Crystal record: Mg2La3Au3Sn (Amm2)

The starting structure is a guess, made by putting other elements into another crystal's structure, and relaxing or resizing it with learned potentials.

Method
The geometry is from r2SCAN (our DFT code, 500 eV cutoff) under symmetry constraints. Single-point runs followed with the hybrid HSE06 (our DFT code). Values from PBEsol (our DFT code) and the machine-learned potential MACE-MPA-0 follow a separate relaxation.

Computing times, on virtual CPUs of a shared AMD EPYC server
Method | k-points | One run
r2SCAN (our DFT code) | 8×5×5 | 2.1 min on 1 CPU
r2SCAN (VASP) | 8×5×5 | not given
PBEsol (our DFT code) | 8×5×5 | 74 s on 1 CPU
r2SCAN+SOC (our DFT code) | 8×5×5 | 2.1 min on 2 CPUs
HSE06 (our DFT code) | 8×5×5 | 91 s on 8 CPUs
HISS (our DFT code) | 8×5×5 | 92 s on 8 CPUs
MACE-MPA-0 | n/a | under 1 s on 1 CPU
One run is the wall time to compute the 9-atom cell from scratch, at fixed geometry with those k-points, plus any analysis of its bands, orbitals and charges, which differs between methods.

HSE06 tends to make a metal's bands too wide and its moments too large, so a GGA is often nearer to measurement. The density of states is a broadened average over interpolated bands, and can be 20% or more from the value at the Fermi level itself.

Structure
data_Mg2La3Au3Sn
_symmetry_space_group_name_H-M 'Amm2'
_symmetry_Int_Tables_number 38
_cell_length_a 4.36
_cell_length_b 13.254
_cell_length_c 7.891
_cell_angle_alpha 90
_cell_angle_beta 90
_cell_angle_gamma 90
loop_
_atom_site_label
_atom_site_fract_x
_atom_site_fract_y
_atom_site_fract_z
Mg1 0.5 0.381 0.2002
Sn1 0.5 0 0.3428
La1 0 0 0.0032
La2 0 0.2022 0.3727
Au1 0 0 0.6084
Au2 0.5 0.1723 0.068

Stability
At 0 K, PBEsol finds no imaginary vibration at the zone centre.

Properties
Property | r2SCAN | HSE06 | PBEsol | MACE-MPA-0
Formation energy (eV/atom) | −0.812 | n/a | −0.752 | −0.755
Volume per atom (Å³) | 25.34 | n/a | 24.42 | 25.68
Bulk modulus (GPa) | n/a | n/a | 71 | 61
Density of states at E_F (states/eV per atom) | 0.58 | 0.50 | 0.61 | n/a
Shear modulus (GPa) | n/a | n/a | 29 | 25
Debye temperature from elasticity (K) | n/a | n/a | 207 | 195
Highest phonon at Γ (cm⁻¹) | n/a | n/a | 251 | 224

It has no band gap in r2SCAN. It has none in HSE06 or HISS either.